Relaxed surfaces of Ga2O3 (C2/m)

Miller indices refer to the conventional cell with roughly a = 12.3 Å, b = 3.0 Å, c = 5.8 Å, beta = 103.8°. A slab's termination, or an adsorbate's site, needn't be the most stable one. Unless it was free, the lattice is the bulk crystal's, which may come from another functional.

A (11-2) slab (20 Ga and 30 O atoms), relaxed in r2SCAN:
50
Lattice="6.3138 0 0 2.808 7.924 0 0 0 24.4418" pbc="T T F"
O 7.202 2.573 7.793
O 6.096 4.926 7.879
O 8.371 6.153 7.866
O 4.808 7.575 7.932
O 3.403 3.395 8.145
Ga 1.614 4.332 8.094
O 4.262 0.833 8.177
Ga 2.451 1.516 8.232
Ga 6.55 6.822 8.216
Ga 5.407 3.228 8.313
Ga 3.454 6.784 8.918
O 0.142 0.313 9.978
O 1.555 4.246 10.011
O 5.097 2.815 10.126
O 6.667 6.976 10.105
Ga 4.608 0.846 10.157
O 2.706 1.677 10.154
Ga 3.328 3.633 10.221
O 3.991 5.494 10.161
Ga 7.159 5.531 11.094
Ga 1.346 0.988 11.199
O 4.759 1.091 12.083
Ga 4.014 5.772 12.064
O 0.883 2.464 12.202
O 3.535 3.734 12.182
O 8.474 6.187 12.24
O 5.822 4.916 12.26
Ga 5.343 2.879 12.378
O 4.598 7.56 12.359
Ga 8.011 7.663 13.243
Ga 2.197 3.12 13.347
Ga 6.029 5.018 14.221
O 2.69 1.675 14.337
O 5.366 3.157 14.281
O 4.26 5.836 14.316
O 6.651 6.974 14.288
Ga 4.748 7.804 14.285
O 7.801 4.405 14.43
O 6.406 0.413 14.464
Ga 5.903 1.867 15.524
Ga 3.95 5.423 16.129
Ga 2.807 1.828 16.226
Ga 6.906 7.134 16.209
Ga 7.743 4.319 16.348
O 5.954 5.255 16.297
O 5.094 7.818 16.265
O 4.549 1.076 16.51
O 0.986 2.498 16.576
O 3.261 3.725 16.563
O 2.154 6.077 16.649

A (20-1) slab (12 Ga and 18 O atoms), relaxed in r2SCAN:
30
Lattice="3.039 0 0 1.5195 7.3689 0 0 0 28.0397" pbc="T T F"
O 3.039 0.902 7.745
Ga 1.519 1.715 8.238
O 1.519 3.55 8.161
O 3.039 6.08 8.624
Ga 3.039 4.312 8.951
Ga 1.519 6.99 9.43
O 1.519 0.952 10.019
O 3.039 3.37 10.592
O 1.52 5.7 10.815
Ga 1.519 2.305 11.492
Ga 3.039 5.025 11.819
O 3.039 1.622 12.49
O 1.519 3.987 12.729
O 3.039 6.546 12.973
Ga 3.039 0.068 13.449
Ga 1.519 3.876 14.59
O 3.039 4.767 15.067
O 1.52 7.326 15.31
O 1.52 2.321 15.549
Ga 3.039 6.287 16.221
Ga 3.039 1.639 16.548
O 1.52 5.612 17.225
O 1.52 0.574 17.447
O 3.039 2.991 18.021
Ga 1.52 4.323 18.609
Ga 3.039 7.001 19.088
O 3.039 5.232 19.415
Ga 3.039 2.229 19.802
O 3.039 0.394 19.879
O 1.52 3.042 20.294

A (001) slab (12 Ga and 18 O atoms), relaxed in r2SCAN:
30
Lattice="3.039 0 0 1.5195 6.1282 0 0 0 30.144" pbc="T T F"
O 1.519 4.599 7.089
O 1.52 1.127 7.683
Ga 3.039 0.016 8.017
Ga 1.519 3.045 7.968
O 3.039 3.12 9.023
O 1.52 5.767 9.903
Ga 3.039 2.671 10.783
O 1.519 1.717 10.986
Ga 3.039 5.937 11.09
O 3.039 4.129 11.901
O 3.039 0.019 12.592
Ga 1.519 4.327 13.343
O 1.519 2.396 13.624
Ga 3.039 1.374 13.875
O 3.039 4.643 14.493
O 3.039 0.901 15.651
Ga 3.039 4.17 16.269
O 1.52 3.148 16.52
Ga 1.52 1.217 16.801
O 3.039 5.525 17.552
O 3.039 1.415 18.244
Ga 1.519 5.735 19.054
O 1.52 3.827 19.158
Ga 3.039 2.873 19.361
O 3.039 5.905 20.241
O 3.039 2.423 21.121
Ga 3.039 5.528 22.127
Ga 1.52 2.499 22.177
O 1.519 4.417 22.461
O 1.52 0.945 23.055

A (11-3) slab (28 Ga and 42 O atoms), relaxed in r2SCAN with the first 28 atoms held:
70
Lattice="6.3138 0 0 -2.7744 10.214 0 0 0 25.2857" pbc="T T F"
Ga 0.841 7.018 10.535
O 0.141 1.57 10.57
Ga 4.6 2.135 10.55
O 3.893 0.336 10.748
O -1.581 9.123 11.28
Ga 1.47 2.441 11.493
Ga 4.025 7.325 11.478
O 2.171 7.889 11.458
O -0.455 6.566 11.8
O 3.498 5.353 11.856
O 0.872 4.029 12.199
Ga -0.982 4.594 12.179
Ga 1.573 9.477 12.164
O 4.624 2.795 12.377
O 1.924 1.368 12.909
O 5.677 0.135 13.087
Ga 2.202 4.901 13.121
Ga -1.557 9.784 13.107
O 0.276 9.025 13.429
O -2.084 7.812 13.485
Ga 5.079 1.722 13.793
O 1.603 6.488 13.828
Ga -0.251 7.053 13.808
O -0.958 5.254 14.006
O 2.656 3.828 14.537
Ga 1.948 2.029 14.735
O 0.094 2.594 14.715
Ga 2.933 7.36 14.75
O -1.612 7.915 6.951
O 1.765 6.846 7.264
O -0.337 5.296 7.532
Ga -0.144 7.153 7.585
O 0.914 3.153 7.909
Ga 1.515 5.01 7.867
Ga 3.289 7.659 8.044
O 3.283 4.264 8.061
Ga -0.92 3.656 8.275
O 4.44 1.957 8.513
Ga 2.529 2.399 8.476
O 2.153 0.511 8.649
O 2.849 9.396 8.749
Ga 1.035 9.879 9.036
O 0.297 8.141 9.169
O 3.945 6.763 9.601
O 1.518 5.488 9.742
Ga -2.062 10.174 9.772
Ga 3.349 4.948 9.931
O 5.096 4.069 10.135
O 2.759 2.91 10.313
O 3.79 1.253 14.972
O 1.453 0.095 15.15
Ga 0.426 9.43 15.354
Ga -0.477 4.203 15.513
O 2.257 8.889 15.543
O -0.17 7.615 15.684
O 3.477 6.237 16.117
Ga 2.74 4.498 16.249
O 0.926 4.982 16.537
O 4.396 3.652 16.637
Ga 4.02 1.765 16.81
O 2.108 2.207 16.772
Ga 1.155 0.507 17.01
Ga 0.485 6.718 17.242
O 0.492 10.114 17.225
O 5.635 1.011 17.377
Ga 2.259 9.368 17.419
Ga 3.918 7.225 17.701
O -2.203 9.081 17.754
O 2.009 7.532 18.022
O -0.927 6.462 18.335

A (310) slab (20 Ga and 30 O atoms), relaxed in r2SCAN:
50
Lattice="5.808 0 0 -1.4624 7.4964 0 0 0 26.0564" pbc="T T F"
O 4.365 2.227 6.918
O 2.241 0.07 7.107
O 1.001 4.544 7.221
Ga -0.442 3.468 7.669
Ga 3.266 1.263 7.971
O 4.297 5.042 8.135
Ga 0.065 6.238 8.082
Ga 2.488 4.485 8.37
O 2.772 2.829 9.208
O 4.125 0.376 9.416
O -0.005 2.856 9.417
O 1.285 5.374 9.571
O -0.184 7.428 9.601
Ga -0.072 1.084 9.97
Ga 0.114 4.258 10.692
Ga 1.449 7.017 10.663
Ga 2.921 2.773 11.066
O 4.497 3.483 11.723
O -0.001 0.993 11.831
O 2.834 1.075 11.798
O 0.11 5.881 11.83
O 2.755 6.067 11.818
O 1.408 3.556 11.903
Ga 4.356 6.733 12.411
Ga -0.177 2.501 12.984
Ga 1.597 5.204 13.072
Ga 2.873 0.973 13.645
O 4.474 1.638 14.238
O 1.311 1.824 14.226
O 0.013 4.15 14.153
O 1.422 6.713 14.226
O 2.732 4.222 14.333
O 4.395 6.63 14.259
Ga 4.308 4.932 14.99
Ga -0.028 0.689 15.393
Ga 1.306 3.447 15.364
Ga 1.493 6.621 16.086
O 1.605 0.277 16.455
O 0.136 2.331 16.486
O 1.426 4.849 16.64
O 3.103 7.329 16.641
O 4.457 4.876 16.849
Ga 4.741 3.22 17.687
O 2.932 2.663 17.922
Ga 1.355 1.467 17.974
Ga 3.963 6.443 18.086
Ga 1.863 4.238 18.388
O 0.42 3.161 18.836
O 0.642 0.139 18.949
O 2.864 5.478 19.138

A (10-1) slab (16 Ga and 24 O atoms), relaxed in r2SCAN:
40
Lattice="3.039 0 0 0 12.2466 0 0 0 25.8513" pbc="T T F"
O 1.52 1.568 7.93
O 1.52 8.451 7.895
O 0 5.815 8.061
O 0 11.276 8.317
Ga 0 0.93 8.542
Ga 1.52 10.181 8.66
Ga 0 7.685 8.795
Ga 1.52 5.222 8.878
O 0 9.307 9.843
O 1.52 3.716 9.863
O 1.52 6.833 10.041
O 0 1.341 10.558
Ga 0 3.277 10.979
O 1.52 11.198 11.207
Ga 0 10.178 11.43
O 0 5.114 11.646
Ga 1.52 0.801 11.786
Ga 1.52 6.128 11.779
O 1.52 2.732 12.321
O 0 9.082 12.862
O 0 0.429 12.99
O 1.52 6.78 13.53
Ga 1.52 3.383 14.072
Ga 1.52 8.711 14.065
O 0 4.398 14.205
Ga 0 11.581 14.421
O 1.52 10.56 14.644
Ga 0 6.234 14.872
O 0 8.171 15.293
O 1.52 2.679 15.81
O 0 0.205 16.008
O 1.52 5.795 15.988
Ga 1.52 4.289 16.973
Ga 0 1.827 17.056
Ga 1.52 11.577 17.192
Ga 0 8.581 17.309
O 0 10.482 17.534
O 0 3.697 17.79
O 1.52 7.944 17.922
O 1.52 1.061 17.956
